Relaxed structures from a DFT study of Cl on N's site in YAl3N4 (Cm)

They can include metastable forms and reference structures, such as a clean host or a free molecule. Learned potentials proposed many of the starting structures, and made any amorphous part.

A periodic cell (Al27ClN35Y9, charge -4), relaxed in r2SCAN:
72
Lattice="0 -9.8123 0 9.1326 0 5.0285 -8.6343 -4.9061 5.0669" pbc="T T T"
Y -0.055 -9.845 0.125
N 0.109 -4.95 1.162
N 0.108 -1.792 1.296
N 0.053 -8.222 1.511
Al 1.78 -4.935 2.015
Al 1.863 -1.822 2.039
Al -3.541 -9.847 2.199
Al 1.769 -8.214 2.242
Al -1.357 -4.904 2.316
Al -1.519 -1.823 2.303
Al -1.559 -8.058 2.513
N -1.188 -3.379 3.322
N 4.649 -8.159 3.387
N -1.222 -6.396 3.369
N 4.654 -4.887 3.399
N 4.677 -1.573 3.398
N 1.899 -2.478 3.736
N -4.647 -6.455 3.923
N 1.202 -5.061 3.852
N 7.13 -3.211 3.94
Cl -0.209 -10.562 3.986
N 7.188 -9.76 3.96
N -4.625 -3.3 3.985
N -4.712 -9.838 4.083
N 1.37 -8.065 4.116
Al 0.437 -3.376 4.283
Al 6.278 -8.101 4.403
Al 0.344 -6.566 4.442
Al 6.261 -4.866 4.43
Al 6.253 -1.618 4.418
Al -5.419 -8.131 4.504
Al -5.565 -4.88 4.501
Al -5.468 -11.492 4.605
Y -2.708 -6.49 4.937
Y 3.076 -4.731 4.912
Y -2.524 -9.765 4.989
Y -2.642 -3.254 4.963
Y 3.255 -11.31 5.127
Y 3.368 -8.159 5.204
Al 0.886 -9.418 5.474
N -2.71 -11.471 6.34
N -2.802 -8.076 6.343
N 6.032 -7.899 6.295
N 3.306 -6.348 6.345
N 6.009 -1.836 6.301
N -5.849 -8.242 6.36
N -2.605 -4.867 6.38
N 5.992 -4.855 6.443
N 3.299 -3.215 6.427
N 0.047 -13.029 6.533
N 3.972 -9.755 6.474
N -5.904 -4.941 6.536
N -5.905 -11.5 6.554
N 0.022 -6.496 6.552
N -0.443 -9.664 6.678
Al -1.02 -11.374 7.132
Al 5.027 -6.426 7.051
Al 5.005 -3.276 7.085
Al -1.144 -8.061 7.166
Al -0.918 -4.848 7.151
Al 1.82 -13.026 7.499
Al -4.139 -11.441 7.477
Al -4.213 -8.126 7.492
Al 1.863 -6.471 7.475
Al -4.097 -4.885 7.474
Al 2.677 -9.806 7.711
N 2.17 -8.111 8.411
N 2.081 -11.424 8.542
N 1.917 -4.854 8.544
N -1.461 -11.394 8.976
Y 0.536 -8.242 9.866
Y 0.482 -11.581 10.052

A periodic cell (Al27ClN35Y9, charge -3, atomic moments summing to 0.4 μB), relaxed in r2SCAN:
72
Lattice="0 -9.8123 0 9.1326 0 5.0285 -8.6343 -4.9061 5.0669" pbc="T T T"
Y -0.046 -3.223 0.042
Y -0.05 -6.616 0.056
Y -0.092 -9.817 0.178
N 0.169 -4.916 1.286
N 0.048 -8.177 1.535
N 0.066 -1.657 1.506
Al 1.862 -4.914 2.062
Al -3.538 -9.819 2.152
Al 1.833 -8.17 2.206
Al 1.846 -1.665 2.192
Al -1.609 -8.082 2.528
Al -1.254 -4.907 2.479
Al -1.609 -1.726 2.479
N 4.714 -8.19 3.228
N 4.722 -1.629 3.238
N 4.697 -4.913 3.426
N -1.102 -3.335 3.437
N -1.088 -6.458 3.46
N -4.888 -9.82 3.794
N 1.329 -4.911 3.927
Cl -0.561 -9.879 3.955
N -4.691 -6.496 4.015
N -4.674 -3.326 4.01
N 1.567 -8.061 4.085
N 1.594 -1.781 4.069
Al 6.312 -8.181 4.248
Al 6.317 -1.656 4.258
Al 6.315 -4.917 4.44
Al -5.562 -11.503 4.476
Al -5.563 -8.136 4.478
Al 0.494 -6.553 4.488
Al -5.602 -4.91 4.527
Al 0.494 -3.265 4.472
Y -2.929 -9.806 4.842
Y -2.658 -13.023 4.976
Y -2.671 -6.609 4.964
Y 3.195 -4.918 5.044
Al 1.203 -9.814 5.129
Y 3.557 -8.131 5.133
Y 3.558 -1.704 5.136
N 2.796 -9.824 6.132
N 5.785 -8.097 6.116
N 5.795 -1.774 6.141
N -2.554 -11.375 6.344
N -2.551 -8.249 6.347
N -2.558 -4.911 6.3
N -5.835 -11.443 6.498
N -5.826 -8.201 6.497
N 0.099 -6.554 6.509
N 3.304 -6.485 6.474
N -5.913 -4.911 6.529
N 6.048 -4.925 6.528
N 3.294 -3.354 6.474
N 0.089 -3.268 6.5
N 0.17 -9.816 6.813
Al -0.875 -11.391 7.127
Al -0.873 -8.24 7.127
Al -0.877 -4.914 7.078
Al 5.03 -6.539 7.165
Al 5.018 -3.326 7.157
Al -4.046 -11.436 7.426
Al -4.039 -8.198 7.433
Al -4.079 -4.911 7.362
Al 1.807 -6.523 7.539
Al 1.797 -3.302 7.534
Al 1.925 -9.821 7.718
N 1.951 -11.531 8.571
N 1.956 -8.111 8.567
N 1.874 -4.91 8.58
N -1.406 -4.918 8.937
N -1.432 -11.445 8.976
N -1.432 -8.2 8.976

A periodic cell (Al27ClN35Y9, charge -1, atomic moments summing to 0.5 μB), relaxed in r2SCAN:
72
Lattice="0 -9.8123 0 9.1326 0 5.0285 -8.6343 -4.9061 5.0669" pbc="T T T"
Y -0.033 -6.605 0.027
Y -0.033 -3.238 0.022
Y -0.017 -9.825 0.1
N 0.135 -4.92 1.286
N 0.055 -8.199 1.48
N 0.057 -1.643 1.474
Al 1.83 -4.916 2.05
Al -3.648 -9.819 2.217
Al 1.837 -8.174 2.182
Al 1.84 -1.663 2.178
Al -1.578 -8.089 2.411
Al -1.577 -1.747 2.407
Al -1.299 -4.917 2.459
N 4.736 -8.191 3.276
N 4.741 -1.633 3.275
N -1.188 -6.523 3.423
N 4.68 -4.914 3.432
N -1.187 -3.311 3.42
N -4.816 -9.819 3.844
Cl -0.552 -9.842 3.891
N 1.233 -4.917 3.905
N -4.641 -6.524 3.982
N -4.641 -3.3 3.983
N 1.554 -8.063 4.069
N 1.564 -1.777 4.064
Al 6.331 -8.172 4.3
Al 6.332 -1.654 4.3
Al 6.3 -4.914 4.447
Al -5.557 -11.491 4.481
Al -5.557 -8.148 4.481
Al 0.444 -6.575 4.462
Al -5.563 -4.912 4.502
Al 0.446 -3.256 4.46
Y -2.844 -9.816 4.928
Y -2.68 -6.574 5.027
Y 3.121 -4.912 4.999
Y -2.678 -3.246 5.024
Al 1.195 -9.817 5.115
Y 3.526 -8.117 5.124
Y 3.527 -1.711 5.122
N 2.813 -9.822 6.136
N 5.836 -8.077 6.25
N -2.558 -4.909 6.343
N 5.839 -1.75 6.251
N -2.571 -11.392 6.354
N -2.572 -8.243 6.353
N 3.296 -6.464 6.438
N 3.298 -3.362 6.44
N -5.843 -11.449 6.497
N -5.841 -8.195 6.497
N 0.075 -6.558 6.504
N -5.89 -4.916 6.516
N 6.033 -4.913 6.513
N 0.075 -3.266 6.501
N 0.144 -9.817 6.781
Al -0.879 -11.405 7.139
Al -0.879 -8.23 7.139
Al 4.999 -6.465 7.135
Al -0.866 -4.911 7.104
Al 5 -3.36 7.136
Al -4.082 -4.912 7.408
Al -4.063 -11.44 7.451
Al -4.062 -8.2 7.452
Al 1.813 -6.532 7.512
Al 1.813 -3.292 7.512
Al 1.885 -9.819 7.689
N 1.972 -11.515 8.548
N 1.974 -8.122 8.546
N 1.929 -4.912 8.539
N -1.436 -11.442 8.988
N -1.438 -8.195 8.988
N -1.395 -4.912 8.978

A periodic cell (Al27ClN35Y9, charge +1, atomic moments summing to 0.5 μB), relaxed in r2SCAN:
72
Lattice="0 -9.8123 0 9.1326 0 5.0285 -8.6343 -4.9061 5.0669" pbc="T T T"
Y 0.006 -6.599 0.018
Y -0.016 -9.822 0.069
N 0.144 -4.918 1.301
N 0.133 -1.733 1.335
N 0.016 -8.19 1.475
Al 1.79 -8.188 2.149
Al 1.838 -4.912 2.078
Al 1.852 -1.661 2.114
Al -1.442 -2.024 2.202
Al -1.581 -7.92 2.42
Al -1.305 -4.908 2.444
N 4.727 -8.167 3.341
N 4.71 -4.901 3.427
N -1.201 -3.327 3.447
N 4.735 -1.616 3.383
Cl -1.008 -10.042 3.467
N -1.161 -6.442 3.461
N -4.747 -9.823 3.942
N 1.285 -4.899 3.944
N -4.638 -13.085 4.011
N -4.666 -6.495 3.981
N 1.401 -1.662 4.031
N 1.356 -8.183 4.058
Al 6.328 -8.159 4.365
Al 6.345 -1.618 4.372
Al -5.558 -11.477 4.504
Al -5.531 -8.132 4.477
Al 0.422 -6.532 4.506
Al -5.56 -4.888 4.514
Al 6.323 -4.899 4.456
Al 0.421 -3.274 4.491
Al 0.814 -9.827 4.822
Y -2.702 -6.567 5.007
Y 3.194 -4.882 5.018
Y -2.686 -13.07 5.074
Y -2.874 -9.715 5.072
Y 3.363 -8.104 5.052
Y 3.361 -1.685 5.07
N 3.305 -9.801 6.333
N -2.559 -11.388 6.374
N -2.557 -8.166 6.433
N 5.911 -8.117 6.377
N 3.321 -6.472 6.395
N -2.573 -4.914 6.382
N 3.329 -3.303 6.432
N -5.859 -11.463 6.534
N -5.813 -8.184 6.523
N 0.1 -6.53 6.52
N -5.891 -4.907 6.54
N 6.03 -4.889 6.515
N 0.08 -3.258 6.501
N 5.97 -1.652 6.479
N 0.158 -9.802 6.608
Al -0.868 -11.421 7.142
Al 5.012 -9.765 7.132
Al -0.855 -8.161 7.147
Al 4.999 -6.472 7.148
Al -0.873 -4.903 7.125
Al 5.004 -3.318 7.179
Al -4.055 -11.433 7.481
Al -4.047 -8.165 7.511
Al 1.852 -6.503 7.497
Al -4.072 -4.899 7.463
Al 1.831 -3.273 7.506
Al 1.935 -9.814 7.561
N 2.041 -8.143 8.447
N 1.984 -11.462 8.499
N 1.946 -4.884 8.524
N -1.411 -11.428 9.003
N -1.415 -8.164 9.023
N -1.403 -4.891 9
Y 0.555 -8.227 10.006

A periodic cell (Al54ClN71Y18, charge +2), relaxed in r2SCAN:
144
Lattice="-6.4205 -3.2708 -10.0826 -5.9223 -11.4476 0.0128 -11.8446 6.5415 0.0256" pbc="T T T"
Y -12.365 -8.173 -10.064
Y -12.335 -4.906 -10.059
Y -12.342 -1.62 -10.058
Y -18.317 -9.802 -10.045
Y -24.142 -8.179 -10.035
Y -18.294 -6.552 -10.029
Y -18.263 -3.292 -10.03
N -12.234 -13.05 -8.734
N -12.159 -9.818 -8.721
N -17.944 -8.187 -8.729
N -12.173 -6.548 -8.724
N -18.086 -4.927 -8.682
N -12.187 -3.259 -8.724
N -18.101 -1.635 -8.699
N -12.177 0.024 -8.708
N -18.166 1.597 -8.718
N -15.374 -9.84 -8.595
Cl -21.361 -8.182 -8.609
N -9.502 -8.161 -8.608
N -15.381 -6.529 -8.59
N -9.531 -4.903 -8.611
N -15.433 -3.282 -8.585
N -9.53 -1.635 -8.607
N -15.439 -0.034 -8.554
N -21.355 -4.875 -8.546
Al -16.234 -8.186 -8.051
Al -10.468 -9.752 -7.975
Al -10.479 -6.538 -7.986
Al -16.372 -4.917 -7.952
Al -10.489 -3.268 -7.98
Al -16.403 -1.693 -7.955
Al -10.465 0.002 -7.973
Al -10.689 -12.732 -7.854
Al -16.62 1.283 -7.84
Al -13.632 -9.829 -7.6
Al -13.636 -6.532 -7.605
Al -19.558 -4.905 -7.564
Al -7.801 -4.911 -7.618
Al -13.66 -3.268 -7.612
Al -19.589 -1.632 -7.587
Al -7.793 -1.634 -7.622
Al -13.631 -0.005 -7.574
Al -18.788 -8.184 -7.145
N -13.53 -11.453 -6.614
N -13.573 -8.181 -6.619
N -7.642 -6.544 -6.619
N -13.53 -4.899 -6.637
N -19.459 -3.269 -6.606
N -7.629 -3.27 -6.645
N -13.527 -1.641 -6.612
N -19.367 -6.512 -6.544
N -13.444 1.598 -6.543
N -11.051 -9.805 -6.106
N -17.095 -8.182 -6.124
N -11.07 -6.549 -6.124
N -16.918 -4.865 -6.065
N -11.035 -3.282 -6.111
N -16.976 -1.624 -6.083
N -5.152 -1.599 -6.073
N -10.994 -0.037 -6.088
N -17.016 1.596 -6.05
Al -11.948 -8.179 -5.596
Al -11.925 -4.906 -5.615
Al -17.855 -3.252 -5.574
Al -6.043 -3.269 -5.59
Al -11.912 -1.656 -5.593
Al -11.954 -11.411 -5.529
Al -6.062 -6.573 -5.537
Al -17.817 -6.419 -5.459
Al -11.894 1.506 -5.454
Y -15.115 -8.193 -5.052
Y -9.116 -9.819 -5.019
Y -20.945 -6.544 -5.01
Y -9.159 -6.543 -5.021
Y -14.982 -4.886 -5.001
Y -9.116 -3.274 -5.012
Y -15.037 -1.626 -5.016
Y -9.076 -0.018 -4.995
Y -15.043 1.631 -5.033
N -8.994 -11.463 -3.669
N -9.012 -8.176 -3.681
N -14.926 -6.57 -3.692
N -9.008 -4.911 -3.665
N -14.904 -3.252 -3.651
N -8.983 -1.653 -3.65
N -14.912 0.013 -3.658
N -9.004 1.658 -3.682
N -14.921 3.26 -3.684
N -12.235 -8.196 -3.57
N -12.257 -4.909 -3.574
N -18.199 -3.254 -3.559
N -6.323 -3.277 -3.57
N -12.222 -1.62 -3.564
N -6.341 0.01 -3.555
N -18.18 -6.543 -3.525
N -6.337 -6.55 -3.548
N -12.23 1.617 -3.508
Al -13.179 -6.595 -2.999
Al -13.16 -3.223 -2.977
Al -7.297 -11.436 -2.917
Al -7.319 -8.169 -2.94
Al -7.302 -4.908 -2.934
Al -7.279 -1.645 -2.92
Al -13.212 -0.01 -2.905
Al -7.295 1.645 -2.933
Al -13.227 3.257 -2.927
Al -10.477 -8.189 -2.56
Al -16.437 -6.578 -2.603
Al -10.484 -4.907 -2.553
Al -4.553 -3.275 -2.581
Al -16.457 -3.23 -2.624
Al -16.406 0.008 -2.558
Al -4.561 -0.005 -2.577
Al -10.463 -1.633 -2.549
Al -10.461 1.626 -2.543
N -16.339 -4.901 -1.688
N -10.354 -9.825 -1.578
N -10.389 -6.55 -1.565
N -4.444 -4.911 -1.592
N -10.374 -3.267 -1.557
N -16.293 -1.641 -1.58
N -4.43 -1.638 -1.602
N -10.346 0.001 -1.561
N -10.372 3.28 -1.578
N -7.888 -8.182 -1.085
N -13.784 -6.552 -1.142
Al -14.614 -4.896 -1.093
N -7.872 -4.911 -1.072
N -13.761 -3.254 -1.12
N -7.843 -1.633 -1.062
N -1.897 -0.002 -1.06
N -7.859 1.65 -1.065
N -13.807 3.262 -1.08
N -13.776 -0.012 -1.043
Al -8.757 -6.547 -0.565
Al -2.835 -4.915 -0.567
Al -8.734 -3.262 -0.558
Al -14.681 -1.633 -0.573
Al -2.822 -1.633 -0.569
Al -8.759 3.268 -0.582
Al -8.744 -9.823 -0.549
Al -8.729 -0.003 -0.542
Y -5.97 -8.149 -0.019
Y -11.898 3.236 0

A periodic cell (Al54ClN71Y18), relaxed in r2SCAN:
144
Lattice="-6.4205 -3.2708 -10.0826 -5.9223 -11.4476 0.0128 -11.8446 6.5415 0.0256" pbc="T T T"
Y -18.351 -6.566 -10.049
N -12.152 -6.558 -8.752
N -12.171 -3.26 -8.752
N -12.23 -13.079 -8.717
N -12.131 -9.848 -8.744
N -17.942 -8.188 -8.732
N -18.064 -4.923 -8.722
N -18.096 -1.616 -8.74
N -12.149 0.032 -8.739
N -18.177 1.62 -8.709
N -15.35 -9.837 -8.604
N -9.492 -8.171 -8.633
N -15.361 -6.533 -8.594
N -9.524 -4.903 -8.627
N -15.42 -3.272 -8.598
N -9.513 -1.639 -8.619
N -21.336 -4.896 -8.535
N -15.423 -0.017 -8.532
Al -16.233 -8.188 -8.068
Al -10.44 -9.779 -7.983
Al -10.459 -6.545 -8.005
Al -16.359 -4.912 -7.973
Al -10.474 -3.269 -7.998
Al -16.4 -1.669 -7.983
Al -10.442 0.002 -7.991
Al -10.664 -12.793 -7.859
Al -16.609 1.342 -7.855
Cl -21.223 -8.191 -7.686
Al -13.607 -9.84 -7.623
Al -13.613 -6.537 -7.624
Al -19.525 -4.902 -7.583
Al -7.798 -4.898 -7.62
Al -13.643 -3.273 -7.634
Al -19.581 -1.626 -7.616
Al -7.78 -1.643 -7.621
Al -13.592 -0.009 -7.588
Al -18.771 -8.192 -7.13
N -13.521 -8.19 -6.659
N -13.519 -4.904 -6.663
N -13.52 -11.44 -6.619
N -7.668 -6.554 -6.634
N -19.44 -3.261 -6.645
N -7.642 -3.266 -6.619
N -13.483 -1.651 -6.647
N -19.27 -6.465 -6.537
N -13.349 1.539 -6.514
N -11.01 -9.804 -6.108
N -17.054 -8.193 -6.139
N -11.056 -6.551 -6.145
N -16.875 -4.844 -6.087
N -11.024 -3.294 -6.134
N -16.983 -1.613 -6.12
N -10.939 -0.064 -6.101
N -5.181 -1.565 -6.037
N -17.075 1.564 -6.029
Al -11.917 -8.188 -5.609
Al -11.92 -4.913 -5.634
Al -6.046 -3.264 -5.572
Al -17.837 -3.241 -5.608
Al -11.89 -1.664 -5.607
Al -11.938 -11.4 -5.526
Al -6.081 -6.578 -5.549
Al -17.76 -6.412 -5.467
Al -11.841 1.478 -5.444
Y -15.068 -8.237 -5.103
Y -20.912 -6.555 -5.067
Y -15.027 -1.565 -5.087
Y -15.047 1.661 -5.114
Y -9.061 -9.823 -5.018
Y -9.162 -6.544 -5.022
Y -14.958 -4.881 -5
Y -9.13 -3.283 -5.002
Y -9.041 -0.045 -4.988
N -14.905 -6.623 -3.776
N -8.953 -11.485 -3.688
N -9.013 -8.176 -3.682
N -9.011 -4.918 -3.656
N -14.887 -3.173 -3.746
N -14.91 0.056 -3.702
N -8.993 1.637 -3.688
N -14.914 3.254 -3.718
N -12.219 -8.201 -3.591
N -18.172 -6.586 -3.571
N -6.35 -6.547 -3.555
N -12.255 -4.909 -3.614
N -6.324 -3.276 -3.552
N -18.218 -3.225 -3.631
N -8.977 -1.671 -3.631
N -12.204 -1.615 -3.591
N -6.337 0.015 -3.545
N -12.201 1.603 -3.511
Al -7.31 -8.166 -2.954
Al -13.192 -6.588 -3.014
Al -13.181 -3.225 -2.998
Al -13.214 3.245 -2.961
Al -19.074 -4.911 -2.902
Al -7.3 -4.91 -2.93
Al -7.271 -1.647 -2.912
Al -13.217 -0.008 -2.937
Al -7.287 1.652 -2.935
Al -16.411 -6.587 -2.678
Al -16.444 -3.216 -2.719
Al -10.477 -8.192 -2.566
Al -10.496 -4.913 -2.554
Al -4.531 -3.274 -2.603
Al -16.397 0.02 -2.593
Al -4.523 -0.013 -2.602
Al -10.471 -1.641 -2.546
Al -10.449 1.621 -2.549
N -16.389 -4.892 -1.943
N -10.321 -9.838 -1.592
N -10.388 -6.556 -1.558
N -4.435 -4.904 -1.608
N -16.301 -1.632 -1.633
N -4.395 -1.638 -1.617
N -10.332 -0.005 -1.562
N -10.363 3.278 -1.611
N -10.382 -3.277 -1.546
N -13.782 -6.559 -1.206
N -13.767 -3.249 -1.189
N -7.861 -8.181 -1.09
N -7.866 -4.914 -1.069
N -7.831 -1.638 -1.052
N -13.785 -0.022 -1.073
N -1.832 -0.004 -1.078
N -7.853 1.658 -1.067
N -13.783 3.255 -1.102
Al -14.789 -4.899 -0.851
Al -8.698 -9.845 -0.565
Al -8.752 -6.556 -0.565
Al -8.738 -3.268 -0.552
Al -14.682 -1.676 -0.624
Al -2.773 -1.617 -0.593
Al -14.665 1.625 -0.565
Al -8.752 3.313 -0.61
Al -8.718 0.002 -0.543
Y -5.934 -8.194 -0.031
Y -11.942 -6.514 0.013
Y -17.547 -4.909 0.017
Y -5.928 -4.926 0.005
Y -5.882 -1.641 0.002
Y -11.854 -0.013 0.022
Y -5.901 1.655 -0.001
Y -11.871 3.279 -0.021

A periodic cell (Al27ClN35Y9, charge +2), relaxed in HSE06:
72
Lattice="0 -9.8123 0 9.1326 0 5.0285 -8.6343 -4.9061 5.0669" pbc="T T T"
N 0.08 -8.161 1.308
N 0.08 -1.651 1.307
N 0.152 -4.906 1.369
Al 1.852 -4.905 2.111
Al 1.634 -7.86 2.192
Al 1.634 -1.949 2.191
Al -1.363 -8.175 2.482
Al -1.341 -4.908 2.474
Al -1.362 -1.642 2.482
N -1.222 -9.814 3.442
N 4.714 -4.908 3.439
N 4.816 -8.151 3.498
N -1.247 -6.544 3.472
N -1.247 -3.272 3.472
N 4.818 -1.667 3.498
N -4.652 -6.542 3.895
Al -5.512 -4.904 3.933
N -4.652 -3.265 3.895
N -4.634 -9.81 3.958
N 1.245 -8.143 3.983
N 1.266 -4.904 3.979
N 1.244 -1.665 3.983
Al -5.534 -11.438 4.43
Al -5.534 -8.184 4.429
Al 0.368 -9.811 4.479
Al 0.353 -6.52 4.517
Al 6.325 -4.905 4.461
Al 0.353 -3.289 4.517
Al 6.369 -8.064 4.578
Al 6.37 -1.747 4.579
Y 3.223 -8.185 4.998
Y 3.21 -4.908 5.038
Y 3.224 -1.63 4.997
Y -2.762 -13.101 5.066
Y -2.71 -9.813 5.058
Y -2.761 -6.527 5.066
N 3.359 -9.814 6.346
N -2.574 -11.46 6.388
N -2.573 -8.168 6.388
N 3.368 -6.558 6.362
N -2.402 -4.908 6.372
N 3.368 -3.256 6.362
N 0.092 -9.812 6.493
N 6.042 -8.177 6.518
N 0.126 -6.571 6.504
Cl -5.812 -4.904 6.49
N 6.028 -4.906 6.488
N 0.126 -3.24 6.504
N 6.042 -1.635 6.519
N -5.834 -11.432 6.554
N -5.834 -8.19 6.555
Al -0.868 -11.438 7.129
Al 5.053 -9.812 7.117
Al -0.868 -8.186 7.129
Al 5.091 -6.566 7.074
Al -0.702 -4.906 7.073
Al 5.09 -3.245 7.074
Al 1.852 -6.602 7.429
Al 1.851 -3.216 7.429
Al -4.011 -11.451 7.537
Al 1.872 -9.815 7.454
Al -4.011 -8.178 7.537
Al -3.246 -4.908 7.951
N 1.888 -4.909 8.365
N 1.993 -11.437 8.456
N 1.994 -8.193 8.455
N -1.392 -11.414 9.014
N -1.391 -8.208 9.014
N -1.518 -4.905 8.984
Y 0.517 -11.406 10.067
Y 0.518 -8.219 10.067
Y 0.461 -4.905 10.065

A periodic cell (Al27ClN35Y9), relaxed in HSE06:
72
Lattice="0 -9.8123 0 9.1326 0 5.0285 -8.6343 -4.9061 5.0669" pbc="T T T"
N 0.039 -8.167 1.333
N 0.029 -1.647 1.332
N 0.138 -4.905 1.38
Al 1.835 -4.902 2.147
Al 1.627 -7.915 2.179
Al 1.629 -1.882 2.166
Cl 2.989 -9.805 2.342
Al -1.39 -8.177 2.505
Al -1.377 -4.906 2.473
Al -1.393 -1.639 2.508
N -1.254 -9.812 3.476
N 4.945 -8.112 3.539
N -1.297 -6.53 3.482
N 4.731 -4.906 3.473
N -1.303 -3.284 3.485
N 4.946 -1.701 3.539
N -4.68 -9.809 3.942
N -4.668 -6.532 3.876
N -4.681 -3.282 3.878
N 1.178 -8.114 3.995
N 1.237 -4.902 4.001
N 1.176 -1.688 3.987
Al -5.745 -4.916 4.201
Al -5.548 -11.478 4.401
Al -5.548 -8.14 4.402
Al 0.342 -9.81 4.495
Al 0.31 -6.522 4.52
Al 6.35 -4.904 4.491
Al 0.309 -3.281 4.519
Al 6.451 -8.067 4.627
Al 6.453 -1.742 4.63
Y 3.228 -8.209 4.896
Y 3.226 -1.601 4.89
Y -8.569 -11.419 5.05
Y -8.566 -8.205 5.048
Y -8.49 -4.909 5.043
Y -2.812 -13.125 5.091
Y -2.767 -9.813 5.053
Y -2.802 -6.504 5.088
Y 3.194 -4.907 5.061
N 3.35 -9.816 6.292
N 3.376 -6.622 6.295
N 3.372 -3.19 6.288
N -2.582 -11.449 6.386
N -2.581 -8.178 6.387
N -2.333 -4.907 6.398
N 0.097 -13.001 6.471
N 0.084 -9.812 6.494
N 6.042 -8.179 6.544
N 0.094 -6.62 6.471
N 6.01 -4.906 6.477
N -5.839 -11.436 6.603
N -5.839 -8.183 6.602
N 6.04 -1.634 6.55
Al -0.869 -11.43 7.125
Al 5.031 -9.812 7.1
Al -0.869 -8.193 7.126
Al 5.056 -6.561 7.088
Al -0.591 -4.904 7.117
Al 5.05 -3.252 7.089
Al 1.845 -6.622 7.344
Al 1.846 -3.194 7.343
Al 1.875 -9.815 7.421
Al -3.981 -11.443 7.574
Al -3.981 -8.183 7.573
Al -3.147 -4.906 7.994
N 1.762 -4.907 8.082
N 1.986 -11.434 8.42
N 1.988 -8.195 8.416
N -1.341 -11.393 9.031
N -1.34 -8.227 9.031
N -1.441 -4.903 9.016

A periodic cell (Al27ClN35Y9, charge +1, net moment 1 μB), relaxed in HSE06:
72
Lattice="0 -9.8123 0 9.1326 0 5.0285 -8.6343 -4.9061 5.0669" pbc="T T T"
Y 0 -9.8 0
N 0.091 -8.15 1.336
N 0.061 -1.653 1.326
N 0.122 -4.887 1.369
Al 1.836 -4.906 2.095
Al 1.655 -7.798 2.235
Al 1.621 -1.95 2.207
Al -1.355 -8.182 2.502
Al -1.353 -4.9 2.487
Al -1.396 -1.649 2.489
Al 4.53 -6.555 2.553
N 4.768 -4.859 3.44
N -1.264 -9.833 3.459
N 4.884 -8.208 3.514
N -1.257 -6.541 3.476
N -1.295 -3.262 3.501
N 4.844 -1.671 3.502
N -4.633 -9.808 3.929
N -4.657 -6.548 3.886
Al -5.518 -4.911 3.896
N -4.658 -3.276 3.869
N 1.175 -8.186 4.002
N 1.209 -4.88 3.967
N 1.235 -1.671 3.998
Al -5.555 -11.436 4.375
Al -5.534 -8.193 4.396
Al 0.336 -9.832 4.489
Al 0.347 -6.528 4.516
Al 6.349 -4.909 4.473
Al 0.322 -3.284 4.526
Al 6.401 -8.081 4.596
Al 6.392 -1.763 4.585
Y 3.211 -8.156 4.918
Y 3.189 -4.965 4.957
Y 3.235 -1.646 4.991
Y -2.807 -13.104 5.109
Y -8.555 -11.405 5.051
Y -2.743 -9.84 5.088
Y -2.769 -6.524 5.054
N 3.354 -9.81 6.313
N 3.361 -3.295 6.326
N -2.623 -11.472 6.446
N -5.898 -11.401 6.398
N -2.566 -8.162 6.371
N 3.375 -6.572 6.361
N -2.374 -4.928 6.374
N 0.064 -9.829 6.495
N 6.061 -8.185 6.525
N 0.136 -6.585 6.501
Cl -5.827 -4.905 6.483
N 6.037 -4.913 6.491
N 0.108 -3.246 6.505
N 6.027 -1.648 6.505
N -5.842 -8.184 6.568
Al 5.043 -9.804 7.096
Al -0.866 -8.196 7.123
Al 5.091 -6.575 7.058
Al -0.676 -4.922 7.08
Al 5.075 -3.268 7.053
Al -0.898 -11.45 7.159
Al 1.864 -9.821 7.415
Al 1.862 -6.614 7.409
Al 1.847 -3.228 7.391
Al -3.986 -8.165 7.544
Al -3.19 -4.932 7.968
N 1.98 -11.446 8.393
N 1.991 -8.206 8.441
N 1.875 -4.918 8.354
N -1.365 -8.214 9.012
N -1.467 -4.937 8.996
N -1.356 -11.423 9.051
Y 0.533 -8.211 10.066

A periodic cell (Al27ClN35Y9, charge +1, net moment 1 μB), relaxed in HSE06:
72
Lattice="0 -9.8123 0 9.1326 0 5.0285 -8.6343 -4.9061 5.0669" pbc="T T T"
N 0.07 -8.173 1.325
N 0.068 -1.64 1.324
N 0.143 -4.907 1.384
Cl 2.938 -9.81 2.007
Al 1.842 -4.905 2.141
Al 1.624 -7.882 2.214
Al 1.624 -1.926 2.213
Al -1.372 -8.181 2.499
Al -1.365 -4.907 2.48
Al -1.372 -1.634 2.499
N -1.236 -9.813 3.469
N 4.902 -8.129 3.531
N -1.279 -6.538 3.481
N 4.718 -4.907 3.468
N -1.281 -3.276 3.482
N 4.904 -1.685 3.531
N -4.676 -6.524 3.896
N -4.679 -3.281 3.894
N -4.665 -9.808 3.957
N 1.202 -8.124 4.01
Al -5.662 -4.905 4.033
N 1.247 -4.903 4.002
N 1.201 -1.682 4.01
Al -5.546 -11.46 4.421
Al -5.546 -8.158 4.422
Al 0.351 -9.81 4.503
Al 0.322 -6.521 4.529
Al 6.336 -4.904 4.488
Al 0.322 -3.286 4.529
Al 6.424 -8.067 4.615
Al 6.426 -1.742 4.616
Y 3.23 -8.202 4.937
Y 3.231 -1.607 4.935
Y -8.532 -4.907 5.025
Y -2.794 -13.113 5.087
Y -8.589 -11.414 5.053
Y -2.743 -9.813 5.058
Y -8.588 -8.212 5.053
Y -2.79 -6.514 5.086
Y 3.197 -4.907 5.062
N 3.353 -9.813 6.321
N 3.377 -6.607 6.322
N 3.374 -3.205 6.318
N -2.584 -11.452 6.392
N -2.583 -8.175 6.393
N -2.363 -4.908 6.393
N 0.097 -13.019 6.487
N 0.083 -9.811 6.503
N 6.047 -8.18 6.543
N 0.096 -6.603 6.486
N 6.011 -4.905 6.491
N 6.047 -1.63 6.545
N -5.841 -11.437 6.591
N -5.841 -8.184 6.592
Al -0.875 -11.431 7.135
Al 5.04 -9.811 7.115
Al -0.875 -8.192 7.135
Al 5.072 -6.566 7.089
Al -0.642 -4.905 7.103
Al 5.069 -3.243 7.087
Al 1.871 -9.813 7.439
Al 1.839 -6.626 7.363
Al 1.839 -3.188 7.362
Al -3.994 -11.447 7.567
Al -3.994 -8.18 7.567
Al -3.19 -4.907 7.982
N 1.81 -4.906 8.142
N 1.986 -11.436 8.44
N 1.987 -8.191 8.44
N -1.363 -11.399 9.032
N -1.362 -8.221 9.033
N -1.453 -4.903 9.014
